Relaxed surfaces of MgTiO3 (R3c)

Miller indices refer to the conventional cell with roughly a = 5.1 Å, c = 13.7 Å. A slab's termination, or an adsorbate's site, needn't be the most stable one. Unless it was free, the lattice is the bulk crystal's, which may come from another functional.

A (10-14) slab (16 Mg, 48 O and 16 Ti atoms), relaxed in r2SCAN with the first 36 atoms held:
80
Lattice="8.9959 0 0 3.2837 8.3752 0 0 0 25.5207" pbc="T T F"
O 1.084 1.812 10.762
O 5.152 2.442 10.762
O 7.224 5.999 10.762
O 11.292 6.629 10.762
Mg 0.005 0.004 11.132
Mg 3.075 2.097 11.132
Mg 6.145 4.191 11.132
Mg 9.215 6.285 11.132
Ti 5.787 0.879 11.521
Ti 8.857 2.973 11.521
Ti 2.931 5.067 11.521
Ti 6.001 7.16 11.521
O 3.749 0.291 11.815
O 7.566 1.29 11.815
O 9.889 4.479 11.815
O 4.71 5.478 11.815
O 3.137 3.333 12.76
O 7.318 3.798 12.76
O 9.277 7.521 12.76
O 4.462 7.985 12.76
O 5.368 1.666 13.467
O 9.436 2.296 13.467
O 2.512 5.853 13.467
O 6.58 6.483 13.467
Mg 7.359 1.952 13.837
Mg 10.429 4.045 13.837
Mg 4.503 6.139 13.837
Mg 7.573 8.233 13.837
Ti 1.075 0.733 14.226
Ti 4.145 2.827 14.226
Ti 7.215 4.921 14.226
Ti 10.285 7.015 14.226
O 8.033 0.145 14.52
O 2.854 1.145 14.52
O 5.177 4.333 14.52
O 8.994 5.332 14.52
O 3.607 3.584 7.409
O 7.704 4.066 7.371
O 5.756 1.693 8.036
O 6.885 6.814 8.028
O 9.876 2.568 8.064
O 3.052 6.235 8.07
Mg 1.982 4.303 8.23
Mg 7.686 2.296 8.287
Mg 4.986 6.281 8.538
Mg 4.586 0.084 8.571
Ti 7.582 5.193 8.629
Ti 4.621 3.001 8.656
O 9.53 5.748 8.857
O 8.471 0.452 8.959
Ti 1.375 1.21 8.998
Ti 10.859 7.124 8.983
O 3.207 1.395 9.097
O 5.679 4.557 9.11
O 4.941 7.65 10.039
O 7.927 3.455 10.062
O 2.981 3.983 10.08
O 9.191 8.098 10.057
O 7.466 3.223 15.429
O 2.491 3.617 15.437
O 4.611 7.418 15.39
O 8.735 7.808 15.423
O 4.734 2.226 16.125
O 0.759 1.491 16.239
O 10.872 6.366 16.207
Mg 2.791 1.842 16.431
O 6.656 5.598 16.539
Mg 5.375 4.026 16.558
Mg 8.675 5.995 16.685
Mg 11.904 8.023 16.716
Ti 8.443 2.594 16.794
Ti 2.222 4.706 16.888
Ti 5.413 0.423 16.993
Ti 5.624 7.19 16.953
O 3.44 0.255 17.299
O 7.273 1.273 17.342
O 9.419 4.126 17.405
O 3.731 4.377 17.66
O 4.271 7.305 17.99
O 8.969 7.44 18.005

A (11-20) slab (10 Mg, 30 O and 10 Ti atoms), relaxed in r2SCAN:
50
Lattice="5.4351 0 0 0.7078 7.3981 0 0 0 26.81" pbc="T T F"
O 1.308 1.076 7.431
O 3.7 5.534 7.585
O 5.012 3.321 7.745
Mg 3.03 3.694 8.337
Mg 3.353 7.354 8.325
Ti 5.387 1.597 8.354
Ti 5.24 5.177 8.457
O 5.446 7.082 8.807
O 3.272 1.855 9.186
O 1.538 4.608 9.306
O 0.615 1.872 10.05
O 4.286 4.613 9.976
O 2.712 7.012 10.226
Mg 5.43 0.007 10.82
Ti 2.517 1.598 10.835
Mg 0.404 3.686 10.901
Ti 2.75 5.302 10.902
O 2.38 3.308 11.541
O 0.912 5.575 11.746
O 3.917 0.889 11.849
O 1.181 0.901 12.432
O 3.613 5.562 12.524
O 5.082 3.303 12.747
Mg 2.737 0 13.396
Ti 5.203 1.571 13.376
Mg 3.091 3.699 13.414
Ti 5.557 5.27 13.434
O 5.436 7.002 14.063
O 3.259 1.863 14.285
O 1.535 4.6 14.378
O 4.271 4.588 14.961
O 0.558 1.876 15.064
O 2.734 7.007 15.269
Ti 2.396 1.603 15.908
Mg 0.758 7.385 15.909
Mg 5.784 3.706 15.99
Ti 2.871 5.297 15.975
O 2.358 3.313 16.584
O 3.932 0.914 16.834
O 0.969 5.571 16.76
O 1.184 0.909 17.504
O 3.625 5.554 17.624
O 5.092 3.383 18.003
Ti 4.886 1.478 18.353
Mg 2.999 3.655 18.484
Ti 5.741 5.296 18.456
Mg 3.384 7.393 18.473
O 5.366 7.02 19.065
O 3.346 1.835 19.225
O 1.662 4.775 19.379

A (10-14) slab (8 Mg, 24 O and 8 Ti atoms), relaxed in r2SCAN with the first 16 atoms held:
40
Lattice="5.0688 0 0 0 7.4319 0 0 0 24.5752" pbc="T T F"
O 4.183 1.916 10.762
O 0.886 5.632 10.762
Mg 0 0.006 11.132
Mg 0 3.722 11.132
Ti 2.534 1.56 11.521
Ti 2.534 5.276 11.521
O 1.872 3.261 11.815
O 3.197 6.977 11.815
O 0.986 0.754 12.76
O 4.083 4.47 12.76
O 3.42 1.658 13.467
O 1.649 5.373 13.467
Mg 2.534 3.463 13.837
Mg 2.534 7.179 13.837
Ti 0 1.301 14.226
Ti 0 5.017 14.226
O 1.007 1.254 7.424
O 4.062 4.97 7.424
O 3.374 2.168 8.103
O 1.695 5.884 8.103
Mg 2.519 0.277 8.299
Mg 2.55 3.993 8.299
Ti 5.022 1.818 8.714
Ti 0.047 5.534 8.714
O 0.68 3.548 9.099
O 4.389 7.264 9.099
O 1.571 0.999 10.147
O 3.498 4.715 10.147
O 0.677 3.04 14.63
O 4.392 6.756 14.63
O 1.54 0.499 15.574
O 3.528 4.215 15.574
O 4.314 1.407 16.517
Mg 0.139 3.175 16.534
O 0.754 5.123 16.517
Mg 4.93 6.891 16.534
Ti 2.556 1.106 16.941
Ti 2.513 4.822 16.941
O 1.962 2.825 17.42
O 3.107 6.541 17.42

A (11-26) slab (12 Mg, 36 O and 12 Ti atoms), relaxed in r2SCAN with the first 30 atoms held:
60
Lattice="7.4319 0 0 -3.4571 8.0702 0 0 0 25.406" pbc="T T F"
O 5.246 0.719 10.598
O 4.038 3.118 10.748
Mg 0.783 5.111 10.764
Mg 4.499 5.111 10.764
O 2.693 6.069 10.815
O 0.322 1.87 11.192
Ti 2.337 2.593 11.247
Ti 6.053 2.593 11.247
O -1.927 6.931 11.26
O -1.023 4.4 11.409
O 1.789 4.013 12.298
O 0.581 6.413 12.447
Mg 0.783 0.335 12.463
Mg 4.499 0.335 12.463
O 2.693 1.294 12.515
O 4.297 5.165 12.891
Ti -1.121 5.887 12.946
Ti 2.595 5.887 12.946
O 5.505 2.155 12.959
O 2.952 7.695 13.108
O -1.668 7.308 13.997
O 0.581 1.637 14.146
Mg 1.042 3.63 14.162
Mg 4.758 3.63 14.162
O -0.764 4.588 14.214
O 4.297 0.389 14.591
Ti 2.595 1.112 14.646
Ti 6.311 1.112 14.646
O 2.048 5.45 14.658
O 2.952 2.919 14.808
O 0.1 4.103 7.173
O 3.834 3.504 7.621
Ti 1.982 4.305 7.836
Ti -1.636 4.066 7.877
O 2.288 5.975 8.016
O -1.97 5.487 8.886
O 6.085 2.656 8.979
O 4.019 7.913 9.011
Mg 4.134 1.996 9.109
Mg 0.472 1.766 9.186
O 2.387 1.125 9.417
O 1.51 3.66 9.468
O 0.333 6.803 9.532
Ti -1.4 7.314 9.596
Ti 2.367 7.297 9.586
O 5.697 2.522 15.634
O 3.22 7.945 15.859
Mg 1.319 6.921 15.97
Mg -2.364 6.973 16.002
O 0.905 3.76 16.136
O 4.633 4.887 16.062
O 1.941 0.762 16.298
Ti -0.803 4.458 16.449
Ti 2.77 4.511 16.501
O -0.506 6.218 16.559
Mg 1.204 2.298 17.348
Mg 4.825 2.672 17.417
O 2.278 5.887 17.364
O 2.993 3.092 17.718
O -0.902 3.409 17.954

A (21-31) slab (14 Mg, 42 O and 14 Ti atoms), relaxed in r2SCAN with the first 26 atoms held:
70
Lattice="5.4351 0 0 -1.6559 11.3829 0 0 0 26.4131" pbc="T T F"
O -0.007 7.546 11.112
Mg 3.08 4.176 11.203
O 1.266 9.968 11.571
Ti -0.23 2.114 11.673
Mg 2.726 0.57 12.026
O 1.53 5.272 11.964
O 2.71 7.815 12.292
O 3.276 2.586 12.474
O 4.248 5.397 12.512
Ti 3.195 9.89 12.497
O 4.72 0.333 12.76
Mg 0.716 8.346 12.85
O 0.559 2.756 13.218
Ti 2.841 6.284 13.321
O -0.833 9.443 13.611
Mg 0.363 4.74 13.673
O 2.003 0.603 13.939
Ti 2.487 2.678 14.144
O 0.913 6.757 14.121
O 1.884 9.568 14.159
O 2.356 4.504 14.407
Mg 0.009 1.134 14.497
O 3.63 6.926 14.865
Ti 0.477 10.455 14.968
O 3.894 2.23 15.258
Mg 3.434 8.911 15.321
O 2.11 6.781 7.311
O 4.359 5.047 7.479
O 2.911 10.224 7.49
Ti 2.89 8.539 7.846
Mg 0.187 6.585 7.876
O 0.67 1.864 8.344
Ti 2.831 5.275 8.395
O -0.88 8.142 8.522
Mg -0.355 3.523 8.699
Mg 5.246 0.056 8.937
O 2.869 3.4 9.018
O 0.235 10.967 9.047
O 0.897 5.346 9.228
Ti 2.214 1.554 9.287
O 1.897 8.494 9.379
O 3.582 5.857 9.944
O 3.949 1.105 10.13
Ti 0.381 9.452 10.054
Mg 3.469 7.784 10.489
O -0.408 3.666 10.705
O 3.997 9.776 10.784
O 1.339 1.444 10.897
Ti 0.126 5.698 10.907
O -0.304 4.898 15.637
O -1.442 10.88 15.707
O 1.198 2.343 15.779
Ti 0.118 6.721 15.785
O -0.055 8.631 16.027
Mg 3.124 5.071 16.145
O 1.209 11.113 16.524
Mg 2.773 1.837 16.928
O 1.702 6.379 16.87
Ti -0.231 3.147 16.979
O 3.492 3.663 17.38
O 2.524 9.063 17.436
Ti 3.322 11.004 17.424
Mg 0.581 9.547 17.643
O 4.663 1.358 17.73
O -0.954 6.624 17.738
Ti 2.809 7.342 18.062
O 0.718 3.856 18.24
O -0.835 10.485 18.486
Mg 0.575 5.691 18.619
O 1.851 6.957 19.442
